Relaxed structures: P42/nmc HfO2(001) on Fd-3m Ca2Ta2O7(110)

6 cells of HfO2(001) on 1 of Ca2Ta2O7(110), with [100] along [1-10]; the film is strained by +3.3% and −2.6% in the plane and +0.1% along its normal. The learned potential PET-MAD placed the film on the substrate, for up to three pairs of terminations. DFT then relaxed up to 6 Å on each side of the interface, with the rest of the substrate held and the rest of the film rigid, and the same atoms of each slab alone.

The interface (20 Ca, 42 Hf, 154 O and 20 Ta atoms), relaxed in r2SCAN+rVV10:
236
Lattice="7.3624 0 0 0 10.412 0 0 0 51.2" pbc="T T F"
O 1.496 2.85 6.572
O 5.858 2.854 6.575
Ta 7.36 3.796 7.071
Ca 3.674 3.957 7.081
O 1.374 5.404 7.33
O 5.997 5.409 7.329
O 3.683 6.171 8.489
Ca 1.878 1.303 8.693
Ca 5.479 1.301 8.696
O 3.678 2.781 8.839
O 0.001 7.269 8.797
O 3.68 10.106 8.828
O 7.361 3.283 8.871
Ta 1.757 6.418 8.884
Ta 5.605 6.418 8.885
O 7.361 0.306 9.024
O 2.258 7.916 10.039
O 5.108 7.92 10.04
O 1.47 5.216 10.268
O 5.891 5.217 10.269
Ta 3.681 9.238 10.446
Ca 0 9.182 10.578
Ta 0 3.818 10.745
Ca 3.681 3.782 10.801
O 2.255 0.044 11.107
O 5.104 0.046 11.108
O 1.455 2.666 11.09
O 5.905 2.667 11.089
O 0 0.595 12.502
Ta 1.841 1.302 12.502
Ta 5.522 1.302 12.502
O 3.681 2.008 12.502
O 0 4.611 12.502
O 3.681 5.206 12.502
Ca 1.841 6.508 12.502
Ca 5.522 6.508 12.502
O 0 7.809 12.502
O 3.681 8.404 12.502
O 2.261 0 13.922
O 5.101 0 13.922
O 1.42 2.603 13.922
O 5.943 2.603 13.922
Ta 0 3.905 14.343
Ca 3.681 3.905 14.343
Ca 0 9.111 14.343
Ta 3.681 9.111 14.343
O 1.42 5.206 14.764
O 5.943 5.206 14.764
O 2.261 7.809 14.764
O 5.101 7.809 14.764
O 0 0 16.184
Ca 1.841 1.302 16.184
Ca 5.522 1.302 16.184
O 3.681 2.603 16.184
O 0 3.198 16.184
O 3.681 5.801 16.184
Ta 1.841 6.508 16.184
Ta 5.522 6.508 16.184
O 0 7.214 16.184
O 3.681 9.817 16.184
O 1.42 5.206 17.604
O 5.943 5.206 17.604
O 2.261 7.809 17.604
O 5.101 7.809 17.604
Ta 0 3.905 18.024
Ca 3.681 3.905 18.024
Ca 0 9.111 18.024
Ta 3.681 9.111 18.024
O 2.261 0 18.445
O 5.101 0 18.445
O 1.42 2.603 18.445
O 5.943 2.603 18.445
O 7.362 0.621 19.838
Ta 1.851 1.261 19.835
Ta 5.511 1.261 19.837
O 3.68 2.044 19.85
Ca 1.89 6.606 19.817
Ca 5.475 6.604 19.813
O 0 7.805 19.83
O 3.683 8.434 19.84
O 7.358 4.563 19.918
O 3.682 5.224 19.851
O 2.281 0.028 21.242
O 5.076 0.032 21.244
O 1.421 2.594 21.317
O 5.937 2.595 21.319
Ca 3.68 3.796 21.568
Ta 7.362 3.779 21.712
Ca -0.001 9.11 21.727
Ta 3.681 9.153 21.868
O 1.504 5.182 22.102
O 5.85 5.175 22.12
O 2.2 7.88 22.091
O 5.173 7.887 22.1
O 7.353 0.239 23.245
Ca 1.896 1.157 23.418
Ca 5.45 1.156 23.439
Ta 1.769 6.462 23.409
Ta 5.582 6.466 23.414
O 3.674 2.648 23.483
O 0.002 7.288 23.5
O 3.671 9.944 23.515
O 0.01 3.346 23.666
O 3.682 6.385 23.782
O 1.445 5.395 24.915
O 5.969 5.437 24.942
Ca 3.678 3.58 25.44
Ta 0 4.079 25.492
O 5.858 3.219 26.31
O 1.506 3.244 26.377
O 3.714 1.572 26.957
O 0.013 1.061 27.11
O 3.726 5.154 27.088
O 0.035 5.287 27.126
O 1.026 8.439 27.055
O 4.674 8.526 27.058
Hf 1.787 1.597 27.861
Hf 5.538 1.607 27.872
Hf 6.583 8.583 27.941
Hf 1.881 5.044 27.986
Hf 5.497 5.081 27.992
Hf 2.884 8.529 27.977
O 2.312 10.27 28.821
O 2.253 3.321 28.921
O 5.938 3.333 28.9
O 2.324 6.795 28.9
O 5.953 6.863 28.865
O 5.902 10.23 28.898
O 0.673 1.593 29.71
O 4.365 1.599 29.705
O 0.669 5.082 29.734
O 4.366 5.083 29.743
O 0.456 8.548 29.732
O 4.058 8.538 29.788
Hf 1.077 3.325 30.727
Hf 4.758 3.312 30.722
Hf 1.061 6.834 30.697
Hf 4.731 6.845 30.704
Hf 1.059 10.269 30.668
Hf 4.735 10.27 30.676
O 6.565 3.333 31.649
O 6.558 6.808 31.646
O 2.864 10.306 31.645
O 6.563 10.29 31.644
O 2.89 3.34 31.652
O 2.873 6.787 31.664
O 1.06 1.619 32.246
O 4.743 1.606 32.244
O 1.073 8.539 32.231
O 4.751 8.544 32.241
O 1.059 5.068 32.25
O 4.746 5.076 32.255
Hf 2.904 1.604 33.223
Hf 6.585 1.604 33.223
Hf 2.904 5.075 33.223
Hf 6.585 5.075 33.223
Hf 2.904 8.545 33.223
Hf 6.585 8.545 33.223
O 2.904 3.339 34.295
O 6.585 3.339 34.295
O 2.904 6.81 34.295
O 6.585 6.81 34.295
O 2.904 10.281 34.295
O 6.585 10.281 34.295
O 1.063 1.604 34.773
O 4.745 1.604 34.773
O 1.063 5.075 34.773
O 4.745 5.075 34.773
O 1.063 8.546 34.773
O 4.745 8.546 34.773
Hf 1.063 3.34 35.845
Hf 4.744 3.34 35.845
Hf 1.063 6.81 35.845
Hf 4.744 6.81 35.845
Hf 1.063 10.281 35.845
Hf 4.744 10.281 35.845
O 2.904 3.339 36.846
O 6.585 3.339 36.846
O 2.904 6.81 36.846
O 6.585 6.81 36.846
O 2.904 10.28 36.846
O 6.585 10.28 36.846
O 1.063 1.604 37.379
O 4.744 1.604 37.379
O 1.063 5.075 37.379
O 4.744 5.075 37.379
O 1.063 8.546 37.379
O 4.744 8.546 37.379
Hf 2.904 1.604 38.38
Hf 6.585 1.604 38.38
Hf 2.904 5.075 38.38
Hf 6.585 5.075 38.38
Hf 2.904 8.545 38.38
Hf 6.585 8.545 38.38
O 3.359 3.34 39.365
O 7.04 3.34 39.365
O 3.359 6.81 39.365
O 7.04 6.81 39.365
O 3.359 10.281 39.365
O 7.04 10.281 39.365
O 1.497 1.605 40.086
O 5.179 1.605 40.086
O 1.497 5.075 40.086
O 5.179 5.075 40.086
O 1.497 8.546 40.086
O 5.179 8.546 40.086
Hf 1.073 3.34 41.066
Hf 4.754 3.34 41.066
Hf 1.073 6.811 41.066
Hf 4.754 6.811 41.066
Hf 1.073 10.281 41.066
Hf 4.754 10.281 41.066
O 2.944 3.339 41.979
O 6.625 3.339 41.979
O 2.944 6.81 41.979
O 6.625 6.81 41.979
O 2.944 10.28 41.979
O 6.625 10.28 41.979
O 1.086 1.608 42.73
O 4.768 1.608 42.73
O 1.086 5.079 42.73
O 4.768 5.079 42.73
O 1.086 8.549 42.73
O 4.768 8.549 42.73
Hf 2.926 1.614 43.609
Hf 6.607 1.614 43.609
Hf 2.926 5.085 43.609
Hf 6.607 5.085 43.609
Hf 2.926 8.555 43.609
Hf 6.607 8.555 43.609
O 2.92 3.348 44.601
O 6.601 3.348 44.601
O 2.92 6.819 44.601
O 6.601 6.819 44.601
O 2.92 10.289 44.601
O 6.601 10.289 44.601

The strained slab of P42/nmc HfO2(001) alone (42 Hf and 84 O atoms), relaxed in r2SCAN+rVV10:
126
Lattice="7.3624 0 0 0 10.412 0 0 0 30.72" pbc="T T F"
O 3.643 1.389 6.586
O 7.324 1.391 6.586
O 3.645 5.282 6.585
O 7.327 5.283 6.586
O 1.023 8.546 6.665
O 4.704 8.541 6.665
Hf 1.76 1.492 7.429
Hf 5.441 1.493 7.428
Hf 1.762 5.18 7.428
Hf 5.443 5.181 7.428
Hf 2.902 8.544 7.544
Hf 6.583 8.543 7.544
O 2.065 3.336 8.182
O 5.745 3.337 8.181
O 2.269 6.852 8.47
O 5.953 6.851 8.472
O 2.271 10.235 8.473
O 5.95 10.234 8.471
O 0.671 1.577 9.275
O 4.353 1.577 9.275
O 0.673 5.096 9.275
O 4.353 5.097 9.274
O 0.396 8.544 9.352
O 4.077 8.542 9.352
Hf 1.069 3.337 10.207
Hf 4.75 3.337 10.206
Hf 1.049 6.826 10.266
Hf 4.731 6.826 10.267
Hf 1.05 10.26 10.267
Hf 4.731 10.26 10.267
O 2.886 3.337 11.12
O 6.566 3.338 11.12
O 2.868 6.79 11.227
O 6.55 6.79 11.227
O 2.869 10.296 11.228
O 6.549 10.296 11.227
O 1.057 1.625 11.802
O 4.738 1.625 11.802
O 1.057 5.05 11.803
O 4.738 5.051 11.802
O 1.068 8.544 11.8
O 4.749 8.543 11.8
Hf 2.899 1.601 12.776
Hf 6.58 1.601 12.776
Hf 2.899 5.072 12.776
Hf 6.58 5.072 12.776
Hf 2.899 8.543 12.776
Hf 6.58 8.543 12.776
O 2.899 3.337 13.848
O 6.58 3.337 13.848
O 2.899 6.807 13.848
O 6.58 6.807 13.848
O 2.899 10.278 13.848
O 6.58 10.278 13.848
O 1.058 1.602 14.326
O 4.74 1.602 14.326
O 1.058 5.072 14.326
O 4.74 5.072 14.326
O 1.058 8.543 14.326
O 4.74 8.543 14.326
Hf 1.058 3.337 15.398
Hf 4.739 3.337 15.398
Hf 1.058 6.808 15.398
Hf 4.739 6.808 15.398
Hf 1.058 10.278 15.398
Hf 4.739 10.278 15.398
O 2.899 3.337 16.399
O 6.58 3.337 16.399
O 2.899 6.807 16.399
O 6.58 6.807 16.399
O 2.899 10.278 16.399
O 6.58 10.278 16.399
O 1.058 1.602 16.932
O 4.74 1.602 16.932
O 1.058 5.072 16.932
O 4.74 5.072 16.932
O 1.058 8.543 16.932
O 4.74 8.543 16.932
Hf 2.899 1.601 17.933
Hf 6.58 1.601 17.933
Hf 2.899 5.072 17.933
Hf 6.58 5.072 17.933
Hf 2.899 8.543 17.933
Hf 6.58 8.543 17.933
O 3.354 3.337 18.918
O 7.036 3.337 18.918
O 3.354 6.808 18.918
O 7.036 6.808 18.918
O 3.354 10.278 18.918
O 7.036 10.278 18.918
O 1.493 1.602 19.639
O 5.174 1.602 19.639
O 1.493 5.073 19.639
O 5.174 5.073 19.639
O 1.493 8.543 19.639
O 5.174 8.543 19.639
Hf 1.068 3.338 20.62
Hf 4.749 3.338 20.62
Hf 1.068 6.808 20.62
Hf 4.749 6.808 20.62
Hf 1.068 10.279 20.62
Hf 4.749 10.279 20.62
O 2.939 3.337 21.532
O 6.621 3.337 21.532
O 2.939 6.807 21.532
O 6.621 6.807 21.532
O 2.939 10.278 21.532
O 6.621 10.278 21.532
O 1.082 1.605 22.283
O 4.763 1.605 22.283
O 1.082 5.076 22.283
O 4.763 5.076 22.283
O 1.082 8.547 22.283
O 4.763 8.547 22.283
Hf 2.921 1.611 23.163
Hf 6.602 1.611 23.163
Hf 2.921 5.082 23.163
Hf 6.602 5.082 23.163
Hf 2.921 8.553 23.163
Hf 6.602 8.553 23.163
O 2.915 3.346 24.154
O 6.597 3.346 24.154
O 2.915 6.816 24.154
O 6.597 6.816 24.154
O 2.915 10.287 24.154
O 6.597 10.287 24.154
